Relaxed surfaces of SrPt3Cu2 (P6/mmm)

Miller indices refer to the conventional cell with roughly a = 5.5 Å, c = 4.1 Å. A slab's termination, or an adsorbate's site, needn't be the most stable one. Unless it was free, the lattice is the bulk crystal's, which may come from another functional.

A (11-21) slab (10 Cu, 15 Pt and 5 Sr atoms), relaxed in r2SCAN with the first 12 atoms held:
30
Lattice="6.7984 0 0 0.3054 6.7915 0 0 0 25.5778" pbc="T T F"
Pt 0.153 0.146 11.093
Cu 2.47 0.195 12.223
Pt 4.787 1.327 12.223
Cu 0.305 2.459 12.223
Pt 1.54 4.722 12.223
Sr 4.94 4.722 12.223
Pt 2.622 2.507 13.354
Sr 0.305 0.292 14.485
Pt 3.705 0.292 14.485
Cu 4.94 2.556 14.485
Pt 0.458 3.688 14.485
Cu 2.775 4.82 14.485
Cu 4.481 2.29 7.748
Cu 2.489 4.373 7.748
Pt 3.365 0.034 7.784
Sr 0.064 0.061 7.763
Pt 0.185 3.36 7.784
Pt 4.793 4.583 8.799
Cu 4.646 0.093 9.965
Sr 2.459 2.351 10.025
Pt 5.836 2.37 9.98
Cu 0.301 4.637 9.965
Pt 2.63 5.724 9.98
Pt 5.023 4.802 15.694
Pt 6.229 2.605 16.668
Pt 2.882 6.105 16.668
Cu 5.004 0.291 16.778
Sr 2.766 2.644 16.786
Cu 0.515 4.986 16.778
Pt 0.539 0.515 17.669

A (20-21) slab (24 Cu, 36 Pt and 12 Sr atoms), relaxed in r2SCAN:
72
Lattice="9.828 0 0 -2.9943 10.4281 0 0 0 27.6272" pbc="T T F"
Sr 6.751 10.402 7.959
Cu 1.949 9.05 8.404
Cu 3.341 3.768 8.472
Pt 6.645 0.54 8.841
Pt 0.995 3.009 8.763
Pt 5.764 3.034 8.811
Pt 4.982 5.71 8.801
Pt 4.411 8.282 8.829
Pt -0.473 8.431 8.795
Cu 8.234 2.555 9.1
Cu 6.851 7.422 9.074
Sr 1.881 6.211 9.699
Sr 3.492 0.986 9.75
Cu 6.981 4.83 10.118
Cu 5.285 9.992 10.535
Pt 0.18 1.467 10.768
Pt -0.481 4.097 10.773
Pt 4.398 4.103 10.825
Pt -1.245 6.701 10.771
Pt -2.084 9.269 10.762
Pt 2.847 9.265 10.781
Cu 1.961 3.362 11.07
Cu 0.4 8.616 11.149
Sr 6.825 2.016 11.789
Sr 5.349 7.128 11.753
Cu 1.939 0.536 12.406
Cu 0.399 5.774 12.525
Pt 7.759 5.05 12.734
Pt 3.634 2.445 12.795
Pt 2.852 5.059 12.803
Pt 2.117 7.66 12.814
Pt 1.4 10.285 12.808
Pt 6.322 10.285 12.829
Cu 3.865 9.556 13.102
Cu 5.311 4.365 13.181
Sr 0.447 2.934 13.792
Sr -1.099 8.167 13.836
Cu 3.865 6.736 14.446
Cu 5.311 1.545 14.525
Pt 2.854 0.816 14.798
Pt 7.776 0.816 14.819
Pt 7.059 3.441 14.813
Pt 6.324 6.041 14.824
Pt 5.542 8.655 14.832
Pt 1.417 6.051 14.893
Cu -1.051 5.327 15.102
Cu 0.404 0.137 15.221
Sr 2.351 9.085 15.838
Sr 3.827 3.972 15.874
Cu 8.776 2.485 16.478
Cu 7.215 7.738 16.557
Pt 6.329 1.835 16.847
Pt 4.778 6.997 16.802
Pt 1.432 1.832 16.865
Pt 0.593 4.4 16.856
Pt -0.171 7.003 16.854
Pt -0.832 9.633 16.859
Cu 3.891 1.109 17.092
Cu 2.195 6.271 17.51
Sr 7.295 4.889 17.929
Sr 5.684 10.115 17.877
Cu 0.942 8.545 18.528
Cu 2.325 3.679 18.554
Pt 5.525 0.133 18.786
Pt -0.179 2.67 18.832
Pt 4.765 2.818 18.798
Pt 4.194 5.391 18.826
Pt 3.412 8.067 18.816
Pt -1.647 8.092 18.864
Cu 7.227 2.05 19.224
Cu 5.835 7.333 19.156
Sr 2.425 0.698 19.668

A (10-10) slab (6 Cu, 9 Pt and 3 Sr atoms), relaxed in r2SCAN with the first 6 atoms held:
18
Lattice="4.0976 0 0 0 5.4247 0 0 0 27.9279" pbc="T T F"
Cu 0 2.712 12.398
Pt 2.049 1.356 13.181
Pt 2.049 4.069 13.181
Cu 0 0 13.964
Pt 2.049 0 15.53
Sr 0 2.712 15.53
Cu 0 0 7.881
Pt 2.049 1.322 8.569
Pt 2.049 4.103 8.569
Cu 0 2.712 8.953
Sr 0 0 10.843
Pt 2.049 2.712 10.851
Cu 0 0 17.085
Pt 2.049 1.359 17.874
Pt 2.049 4.066 17.874
Cu 0 2.712 18.687
Sr 0 0 20.143
Pt 2.049 2.712 20.217

A (10-11) slab (10 Cu, 15 Pt and 5 Sr atoms), relaxed in r2SCAN with the first 11 atoms held:
30
Lattice="5.4247 0 0 2.7124 6.2339 0 0 0 29.8108" pbc="T T F"
Pt 2.712 4.04 12.332
Cu 5.425 0.333 12.847
Pt 1.356 2.27 13.876
Pt 4.069 2.27 13.876
Sr 5.425 5.387 13.876
Cu 2.712 4.207 14.905
Pt 5.425 0.5 15.42
Cu 5.425 3.027 15.935
Sr 2.712 1.846 16.964
Pt 4.069 4.963 16.964
Pt 6.781 4.963 16.964
Sr 5.425 0.089 7.806
Pt 4.092 3.069 7.819
Pt 6.757 3.069 7.819
Cu 5.425 4.978 8.748
Pt 2.712 1.282 9.197
Cu 2.712 3.86 9.781
Sr 5.425 2.699 10.814
Pt 4.059 5.824 10.772
Pt 6.791 5.824 10.772
Cu 2.712 1.513 11.807
Cu 5.425 0.661 17.988
Pt 5.425 3.198 18.52
Cu 5.425 5.731 18.974
Pt 1.344 1.433 20.04
Pt 4.081 1.433 20.04
Sr 2.712 4.572 20.089
Cu 5.425 3.298 21.178
Pt 5.425 5.772 21.436
Cu 2.712 2.033 22.042

A (30-31) slab (32 Cu, 48 Pt and 16 Sr atoms), relaxed in r2SCAN:
96
Lattice="10.8494 0 0 2.7124 13.1599 0 0 0 27.1024" pbc="T T F"
Pt 10.85 11.285 7.804
Cu 2.701 4.335 8.496
Cu 8.149 4.347 8.495
Pt 4.106 6.47 8.546
Cu 10.855 8.727 8.46
Sr 13.498 13.097 8.549
Pt 6.746 6.476 8.555
Pt 9.528 6.513 8.563
Pt 12.168 6.509 8.556
Sr 8.201 13.088 8.552
Cu 5.42 8.659 8.662
Pt 2.711 1.944 9.193
Pt 8.14 1.969 9.205
Cu 2.756 8.315 9.612
Cu 8.097 8.318 9.621
Sr 5.429 3.913 9.943
Sr 10.845 3.928 9.943
Pt 6.741 10.45 9.916
Pt 9.48 10.426 9.891
Pt 12.223 10.426 9.887
Pt 4.109 10.451 9.913
Cu 5.424 12.598 9.932
Cu 10.852 12.625 9.941
Pt 2.715 5.759 10.689
Pt 8.133 5.765 10.698
Sr 10.848 7.67 11.32
Pt 1.356 1.083 11.365
Pt 4.068 1.082 11.366
Pt 6.785 1.079 11.396
Pt 9.488 1.08 11.396
Cu 2.713 3.288 11.356
Cu 8.137 3.286 11.36
Sr 5.427 7.638 11.391
Cu 2.709 12.034 11.377
Cu 8.141 12.032 11.382
Pt 2.688 9.533 12.035
Pt 8.162 9.531 12.041
Pt 1.344 4.9 12.833
Pt 4.079 4.9 12.842
Pt 6.777 4.897 12.848
Pt 9.498 4.896 12.838
Cu 2.703 7.095 12.828
Sr 5.425 11.444 12.812
Sr 10.85 11.444 12.808
Cu 5.421 2.715 12.865
Cu 10.853 2.714 12.864
Cu 8.147 7.091 12.85
Pt 10.868 0.236 13.55
Pt 5.406 0.237 13.552
Cu 2.716 10.918 14.238
Cu 8.134 10.92 14.239
Sr 2.712 2.19 14.291
Sr 8.137 2.189 14.294
Cu 5.434 6.539 14.275
Cu 10.839 6.542 14.252
Pt 4.058 8.733 14.26
Pt 6.793 8.733 14.269
Pt 9.488 8.737 14.264
Pt 12.209 8.736 14.255
Pt 5.449 4.1 15.067
Pt 10.824 4.103 15.061
Cu 5.428 1.599 15.725
Cu 10.845 1.602 15.72
Sr 2.71 5.995 15.712
Cu 5.424 10.346 15.747
Cu 10.85 10.347 15.742
Pt 6.781 12.55 15.738
Pt 4.069 12.552 15.736
Pt 9.498 12.553 15.707
Pt 12.201 12.555 15.706
Sr 8.138 5.964 15.782
Pt 5.422 7.874 16.413
Pt 10.853 7.868 16.404
Cu 2.713 1.035 17.171
Cu 8.135 1.008 17.162
Pt 1.396 3.184 17.187
Pt 4.028 3.182 17.189
Pt 6.764 3.207 17.216
Pt 9.507 3.207 17.211
Sr 2.708 9.72 17.159
Sr 8.141 9.705 17.159
Cu 5.381 5.319 17.49
Cu 10.89 5.315 17.481
Pt 5.426 11.689 17.909
Pt 10.847 11.664 17.897
Cu 2.717 4.974 18.44
Pt 6.819 7.124 18.546
Pt 9.459 7.12 18.54
Pt 12.24 7.157 18.548
Sr 5.488 0.536 18.554
Sr 10.785 0.545 18.551
Cu 8.132 4.907 18.642
Pt 4.031 7.163 18.556
Cu 5.436 9.298 18.606
Cu 10.837 9.287 18.607
Pt 8.137 2.348 19.298

A (11-21) slab (20 Cu, 30 Pt and 10 Sr atoms), relaxed in r2SCAN:
60
Lattice="6.7984 0 0 -0.6109 13.583 0 0 0 26.7087" pbc="T T F"
Pt 6.553 0.237 7.934
Cu 2.087 0.009 8.807
Sr 4.345 2.341 8.804
Cu 6.26 11.488 8.819
Pt 0.869 2.34 8.924
Cu 6.524 4.796 8.874
Pt 4.224 5.817 8.917
Cu 1.698 6.848 8.88
Pt 0.573 9.087 8.921
Sr 4.066 9.115 8.877
Pt 3.904 12.603 8.926
Pt 2.042 4.558 9.882
Pt 1.755 11.31 9.918
Sr 0.008 0.007 11.11
Cu 2.189 2.294 11.098
Pt -0.142 3.447 11.102
Cu 4.318 4.506 11.091
Pt 3.067 6.776 11.113
Cu 1.863 9.039 11.102
Pt -0.457 10.209 11.107
Cu 4.019 11.31 11.109
Pt 2.745 13.582 11.097
Sr 6.476 6.795 11.174
Pt 4.51 2.196 12.183
Pt 4.177 8.997 12.226
Cu 0.027 2.181 13.337
Cu 4.017 13.467 13.339
Pt 2.331 1.041 13.35
Sr 2.164 4.43 13.354
Pt 5.563 4.43 13.354
Cu 4.302 6.679 13.372
Pt 1.998 7.819 13.358
Cu -0.299 8.977 13.37
Sr 1.859 11.222 13.354
Pt 5.258 11.222 13.354
Pt -0.181 6.664 14.526
Pt -0.459 13.446 14.483
Sr 4.651 2.066 15.535
Pt 1.261 2.085 15.596
Cu 0.011 4.355 15.618
Pt 4.471 5.414 15.607
Cu 2.14 6.567 15.611
Pt 0.973 8.862 15.612
Sr 4.321 8.854 15.599
Cu -0.302 11.134 15.6
Pt 4.174 12.235 15.602
Cu 1.854 13.404 15.607
Pt 2.287 4.302 16.827
Pt 1.963 11.134 16.791
Cu 2.63 2.013 17.829
Pt 0.105 3.044 17.792
Cu 4.603 4.065 17.834
Pt 3.46 6.521 17.785
Pt -0.187 9.841 17.783
Sr -0.348 13.329 17.832
Pt 3.144 13.357 17.787
Sr -0.016 6.52 17.905
Cu 2.241 8.851 17.901
Cu 4.256 10.956 17.889
Pt 4.574 8.623 18.774

A (21-32) slab (32 Cu, 48 Pt and 16 Sr atoms), relaxed in r2SCAN:
96
Lattice="6.7984 0 0 -3.0807 22.895 0 0 0 26.1347" pbc="T T F"
Pt 3.376 0.078 7.845
Sr 6.709 0.119 7.917
Cu 3.994 13.887 8.111
Cu 2.277 2.263 8.278
Pt 1.621 14.858 8.428
Pt -0.219 3.295 8.524
Pt 4.267 8.867 8.539
Pt -0.763 20.574 8.521
Cu 4.284 4.309 8.631
Cu -0.693 15.763 8.561
Sr 1.487 18.145 8.969
Sr -0.303 6.659 9.09
Pt -1.714 18.196 9.07
Pt 3.128 6.666 9.223
Cu 1.937 8.977 9.471
Cu 3.756 20.294 9.523
Pt 3.838 15.824 9.645
Pt 1.994 4.3 9.719
Cu 3.905 11.019 9.749
Pt 1.449 21.444 9.696
Pt -0.517 9.845 9.812
Cu -0.884 22.6 10.029
Sr -0.573 13.208 10.313
Pt 2.84 13.294 10.285
Pt 0.947 1.897 10.484
Sr 4.328 1.908 10.518
Cu 1.532 15.526 10.794
Cu -0.268 4.126 10.924
Pt 1.647 10.957 11.013
Pt -0.781 16.629 11.011
Pt 4.179 5.144 11.119
Pt 3.565 22.382 11.069
Cu 3.696 17.818 11.189
Cu 1.852 6.217 11.423
Pt 0.699 8.479 11.741
Sr -0.909 19.987 11.729
Pt 2.447 19.981 11.698
Sr 3.987 8.514 11.759
Cu -0.603 10.666 12.211
Cu 1.248 22.207 12.185
Pt 3.9 11.835 12.282
Pt 1.394 17.585 12.319
Pt 2.016 0.409 12.467
Pt -0.498 6.157 12.459
Cu 1.619 13.01 12.561
Cu 6.494 1.502 12.685
Sr 3.744 15.212 12.944
Pt 0.309 15.181 12.997
Pt 5.267 3.737 13.137
Sr 1.832 3.707 13.191
Cu -0.917 17.417 13.45
Cu 3.957 5.909 13.573
Pt -0.723 12.762 13.676
Pt 3.561 18.51 13.667
Pt 4.182 1.333 13.816
Pt 1.677 7.084 13.852
Cu -0.619 8.252 13.923
Cu 1.248 19.606 13.95
Sr 1.59 10.404 14.376
Pt 4.877 10.439 14.394
Pt 0.049 21.833 14.437
Sr 3.405 21.826 14.406
Cu 3.725 12.702 14.712
Cu 1.88 1.101 14.946
Pt 1.397 13.774 15.016
Pt 6.357 2.29 15.124
Pt 3.929 7.962 15.121
Pt -1.069 19.432 15.065
Cu -0.954 14.793 15.211
Cu 4.045 3.392 15.34
Sr 1.248 17.011 15.616
Pt -2.168 17.021 15.651
Pt 2.736 5.624 15.849
Sr -0.649 5.711 15.822
Cu 3.38 19.214 16.106
Pt -0.705 9.074 16.323
Cu 1.672 7.899 16.386
Pt 3.583 14.618 16.415
Pt 1.047 20.369 16.439
Pt 1.738 3.095 16.49
Cu -1.26 21.52 16.611
Cu 3.639 9.942 16.664
Pt 2.449 12.253 16.911
Sr -0.918 12.26 17.045
Pt 0.492 0.723 17.064
Sr 4.09 0.773 17.166
Cu 1.292 14.61 17.504
Cu 6.269 3.156 17.574
Pt 1.309 10.051 17.595
Pt -1.003 15.623 17.611
Pt 3.259 21.24 17.614
Pt 3.955 4.061 17.707
Cu 3.299 16.656 17.857
Cu 1.583 5.031 18.024
Sr -1.132 18.8 18.217
Pt 2.2 18.84 18.29

A (21-31) slab (28 Cu, 42 Pt and 14 Sr atoms), relaxed in r2SCAN:
84
Lattice="9.828 0 0 -3.8394 13.0434 0 0 0 26.8048" pbc="T T F"
Pt -0.377 2.438 7.827
Cu 7.764 4.269 8.15
Cu 5.906 10.838 8.229
Sr 6.394 1.486 8.572
Pt 0.408 4.879 8.64
Pt 5.433 4.914 8.586
Sr 4.359 8.026 8.612
Pt 3.526 11.397 8.566
Pt -1.504 11.422 8.677
Cu 0.981 11.733 9.023
Cu 2.871 5.22 9.053
Pt 3.231 0.68 9.446
Cu 1.639 2.747 9.364
Pt 1.247 7.201 9.41
Cu -0.32 9.336 9.467
Sr 0.048 0.106 10.124
Pt 4.007 3.21 10.12
Pt 2.097 9.727 10.125
Pt -0.933 3.256 10.243
Sr -1.865 6.581 10.151
Pt -2.803 9.743 10.179
Cu 4.561 10.367 10.629
Cu 6.443 3.844 10.67
Pt 4.669 5.716 10.98
Pt 2.772 12.25 10.968
Cu 4.912 1.125 11.276
Cu 2.952 7.613 11.277
Pt 5.438 8.199 11.726
Pt 2.432 1.741 11.77
Pt 7.364 1.689 11.769
Sr 1.492 4.921 11.771
Pt 0.509 8.254 11.759
Sr -0.413 11.462 11.779
Cu -1.945 8.755 12.347
Cu -0.02 2.244 12.375
Pt 8.118 4.18 12.603
Pt 6.184 10.679 12.589
Cu 6.406 6.079 12.87
Cu 4.494 12.598 12.856
Pt 0.96 0.123 13.402
Pt 5.874 0.123 13.402
Sr 4.906 3.387 13.419
Pt -0.96 6.645 13.402
Pt 3.954 6.645 13.402
Sr 3.002 9.903 13.386
Cu 3.414 0.692 13.948
Cu 1.502 7.211 13.935
Pt 1.724 2.611 14.215
Pt -0.21 9.111 14.202
Cu -1.9 11.046 14.43
Cu 0.025 4.535 14.458
Sr 8.322 1.828 15.026
Pt 7.399 5.036 15.045
Sr 6.417 8.369 15.034
Pt 5.476 11.549 15.035
Pt 0.544 11.601 15.036
Pt 2.47 5.091 15.079
Cu 4.956 5.677 15.528
Cu 2.996 12.165 15.529
Pt 5.136 1.04 15.837
Pt 3.239 7.574 15.825
Cu 1.465 9.446 16.135
Cu 3.347 2.923 16.176
Pt 0.884 3.547 16.626
Pt -0.986 10.034 16.562
Sr 1.872 0.141 16.68
Pt 5.811 3.563 16.68
Sr -0.055 6.709 16.654
Pt 3.901 10.08 16.685
Cu 8.228 3.954 17.338
Pt 6.662 6.089 17.395
Cu 6.269 10.543 17.44
Pt 4.678 12.611 17.359
Cu 6.927 1.557 17.782
Cu 5.037 8.07 17.752
Pt -0.415 1.868 18.128
Pt 4.382 1.893 18.239
Sr 3.549 5.264 18.193
Pt -2.328 8.411 18.165
Pt 2.475 8.377 18.219
Sr 1.514 11.804 18.233
Cu 2.002 2.452 18.576
Cu 0.144 9.021 18.655
Pt -1.543 10.852 18.977

A (20-21) slab (12 Cu, 18 Pt and 6 Sr atoms), relaxed in r2SCAN with the first 12 atoms held:
36
Lattice="5.4247 0 0 2.7124 9.4463 0 0 0 26.948" pbc="T T F"
Cu 2.712 7.889 11.776
Pt 1.356 0.609 12.115
Pt 4.069 0.609 12.115
Pt 2.712 5.332 12.115
Cu 2.712 2.776 12.455
Sr 5.425 7.11 13.134
Cu 5.425 1.997 13.814
Pt 1.356 4.164 14.153
Pt 4.069 4.164 14.153
Pt 2.712 8.887 14.153
Cu 2.712 6.331 14.493
Sr 2.712 1.218 15.172
Cu 2.712 0.714 7.815
Pt 1.315 2.836 8.146
Pt 4.107 2.838 8.146
Pt 5.425 7.688 8.133
Cu 5.426 5.035 8.447
Sr 2.712 9.388 8.997
Cu 2.711 4.451 9.507
Pt 2.712 1.798 10.146
Pt 4.069 6.509 10.105
Pt 6.779 6.508 10.106
Cu 5.425 8.697 10.414
Sr 5.424 3.542 11.079
Cu 5.424 5.551 15.856
Pt 5.425 3.01 16.187
Pt 4.07 7.717 16.201
Pt 6.781 7.716 16.202
Cu 5.425 0.454 16.504
Sr 2.713 4.676 17.184
Cu 5.425 9.149 17.856
Pt 1.383 1.836 18.176
Pt 4.044 1.836 18.176
Pt 5.425 6.506 18.219
Cu 5.425 4.019 18.564
Sr 2.713 8.329 19.03

A (21-30) slab (24 Cu, 36 Pt and 12 Sr atoms), relaxed in r2SCAN:
72
Lattice="8.1952 0 0 0 14.3525 0 0 0 26.0539" pbc="T T F"
Pt 2.045 7.185 7.897
Sr 0.004 14.323 8.03
Cu 8.194 11.015 8.415
Cu 4.102 11.369 8.576
Pt 6.239 2.641 8.666
Pt 1.949 2.654 8.67
Pt 2.14 9.756 8.709
Cu 8.155 8.392 8.783
Pt 6.061 9.783 8.8
Cu 4.145 8.195 8.925
Sr 0.03 5.174 9.375
Sr 4.041 5.064 9.477
Pt 6.277 12.276 9.538
Pt 1.924 12.231 9.554
Cu 4.094 1.895 9.817
Cu 8.193 2.126 10.199
Pt 6.196 7.665 10.333
Cu 4.094 13.369 10.307
Pt 2.014 0.512 10.377
Pt 6.174 0.516 10.386
Pt 2.018 7.69 10.432
Cu 0.005 13.344 10.866
Pt 2.119 3.065 11.268
Pt 6.072 3.059 11.263
Sr 8.194 10.206 11.314
Sr 4.089 10.289 11.332
Cu 8.19 7.116 11.839
Cu 4.111 7.19 11.778
Pt 2.068 5.63 12.15
Pt 6.128 5.617 12.098
Pt 2.142 12.865 12.167
Pt 6.06 12.859 12.16
Cu 0 4.085 12.298
Cu 4.1 4.075 12.534
Sr 4.096 0.986 12.915
Pt 2.051 8.229 13.034
Pt 6.149 8.174 13.02
Sr 8.194 1.064 13.139
Cu 0.002 12.328 13.52
Cu 4.097 12.318 13.756
Pt 1.962 3.544 13.894
Pt 6.24 3.538 13.887
Pt 6.166 10.773 13.904
Pt 2.03 10.786 13.955
Cu 4.092 9.287 14.215
Cu 0.014 9.213 14.276
Sr 8.187 6.114 14.722
Sr 4.096 6.197 14.74
Pt 1.974 13.344 14.791
Pt 6.217 13.338 14.786
Cu 4.102 3.059 15.188
Pt 6.116 8.713 15.621
Pt 2.077 1.534 15.668
Pt 6.112 1.539 15.677
Cu 8.191 3.034 15.747
Pt 2.098 8.738 15.72
Cu 4.096 14.277 15.855
Cu 8.191 0.156 16.237
Pt 2.18 4.127 16.516
Pt 6.021 4.171 16.499
Sr 8.138 11.339 16.577
Sr 4.127 11.228 16.679
Cu 0.047 8.207 17.129
Pt 1.963 6.62 17.254
Pt 6.238 6.647 17.345
Cu 4.058 8.011 17.271
Pt 6.046 13.749 17.383
Pt 2.142 13.762 17.388
Cu 0.004 5.033 17.478
Cu 4.097 5.388 17.639
Sr 4.102 2.08 18.023
Pt 6.143 9.218 18.157

A (21-32) slab (16 Cu, 24 Pt and 8 Sr atoms), relaxed in r2SCAN with the first 19 atoms held:
48
Lattice="6.7984 0 0 1.8589 11.4475 0 0 0 25.6874" pbc="T T F"
Cu 6.493 4.087 10.831
Pt 4.176 5.197 11.055
Pt 8.505 10.92 11.055
Cu 1.859 6.306 11.278
Sr 4.023 8.525 11.726
Pt 7.422 8.525 11.726
Cu 6.187 10.745 12.173
Pt 2.012 0.407 12.396
Pt 6.34 6.13 12.396
Cu 6.493 1.516 12.62
Sr 1.859 3.736 13.067
Pt 5.258 3.736 13.067
Cu 4.023 5.955 13.515
Pt 4.176 1.341 13.738
Pt 1.706 7.064 13.738
Cu 6.187 8.174 13.962
Pt 4.953 10.393 14.409
Sr 8.352 10.393 14.409
Cu 1.859 1.165 14.856
Pt 3.386 0.047 7.835
Sr 6.714 0.077 7.893
Cu 2.299 2.264 8.215
Pt 6.61 3.28 8.44
Pt 4.187 9.075 8.509
Cu 4.311 4.289 8.6
Sr 6.448 6.694 9.034
Pt 3.222 6.702 9.097
Cu 1.912 8.821 9.527
Pt 2.003 4.32 9.654
Pt 6.394 9.953 9.691
Cu 4.046 11.111 9.989
Pt 0.947 1.881 10.408
Sr 4.321 1.879 10.46
Pt 6.338 2.311 15.062
Pt 3.914 7.954 15.108
Cu 4.008 3.381 15.261
Pt 2.739 5.604 15.742
Sr 6.158 5.649 15.779
Cu 1.645 7.842 16.334
Pt 6.08 9.015 16.354
Pt 1.712 3.142 16.452
Cu 3.644 9.927 16.66
Pt 0.56 0.763 16.977
Sr 4.028 0.799 17.115
Cu 6.25 3.098 17.54
Pt 3.969 4.051 17.633
Pt 8.118 9.971 17.602
Cu 1.662 5.133 17.957

A (21-31) slab (14 Cu, 21 Pt and 7 Sr atoms), relaxed in r2SCAN with the first 14 atoms held:
42
Lattice="6.7984 0 0 2.7752 9.428 0 0 0 26.2617" pbc="T T F"
Cu 7.104 3.472 11.502
Pt 4.787 2.373 11.773
Cu 2.47 1.274 12.045
Pt 2.622 3.79 12.588
Pt 4.01 8.504 12.588
Sr 7.409 8.504 12.588
Cu 2.775 6.307 13.131
Pt 7.257 5.208 13.402
Cu 4.94 4.109 13.674
Pt 3.705 1.911 14.217
Sr 7.104 1.911 14.217
Pt 5.092 6.625 14.217
Cu 5.245 9.142 14.76
Pt 2.928 8.043 15.032
Pt 3.257 0.013 7.789
Pt 4.716 4.693 7.939
Sr 9.518 9.389 7.852
Cu 5.007 7.148 8.22
Pt 2.667 6.111 8.619
Cu 7.061 5.119 8.7
Sr 2.51 2.889 9.287
Pt 7.293 7.586 9.317
Pt 5.874 2.889 9.352
Cu 4.606 0.676 9.872
Pt 5.087 8.935 10.18
Cu 2.764 7.858 10.468
Pt 6.955 0.963 10.916
Sr 4.949 5.676 10.975
Pt 8.301 5.667 10.972
Cu 7.399 6.923 15.313
Sr 2.804 4.753 15.725
Pt 6.171 4.734 15.806
Pt 7.497 9.423 15.886
Pt 2.503 1.47 16.589
Cu 4.886 2.412 16.649
Cu 0.165 0.453 16.967
Pt 7.296 2.921 17.421
Pt 8.674 7.523 17.411
Sr 5.198 7.556 17.444
Cu 7.642 5.336 18.001
Cu 2.88 3.396 18.227
Pt 5.179 4.404 18.196

A (0001) slab (16 Cu, 24 Pt and 8 Sr atoms), relaxed in r2SCAN:
48
Lattice="5.4247 0 0 0 9.3959 0 0 0 31.7904" pbc="T T F"
Cu 0 6.405 7.784
Cu 2.712 7.445 7.758
Sr 0 0.154 8.1
Pt 2.712 0.026 9.66
Pt 0 4.682 9.739
Pt 1.366 2.37 9.798
Pt 4.058 2.37 9.798
Pt 1.342 7.084 9.803
Pt 4.082 7.084 9.803
Sr 2.712 4.692 11.669
Cu 2.712 1.513 11.795
Cu 0 3.153 11.81
Cu 0 6.227 11.812
Cu 2.712 7.865 11.809
Sr 0 0.024 11.882
Pt 1.36 2.35 13.843
Pt 4.065 2.35 13.843
Pt 1.357 7.045 13.843
Pt 4.068 7.045 13.843
Pt 0 4.696 13.864
Pt 2.712 9.393 13.869
Cu 2.712 1.579 15.896
Cu 0 3.109 15.893
Sr 2.712 4.695 15.857
Cu 0 6.277 15.894
Cu 2.712 7.807 15.898
Sr 0 9.393 15.934
Pt 1.355 2.347 17.947
Pt 4.069 2.347 17.947
Pt 0 4.695 17.921
Pt 1.352 7.048 17.948
Pt 4.072 7.048 17.948
Pt 2.712 9.394 17.926
Sr 2.712 4.722 19.908
Cu 2.712 1.529 19.979
Cu 0 3.167 19.982
Cu 0 6.211 19.996
Cu 2.712 7.851 19.98
Sr 0 9.39 20.121
Pt 1.37 2.386 21.988
Pt 4.055 2.386 21.988
Pt 1.346 7.067 21.992
Pt 4.079 7.067 21.992
Pt 0 4.723 22.13
Pt 2.712 9.38 22.052
Sr 2.712 4.852 23.691
Cu 2.712 1.708 24.006
Cu 0 2.747 24.033
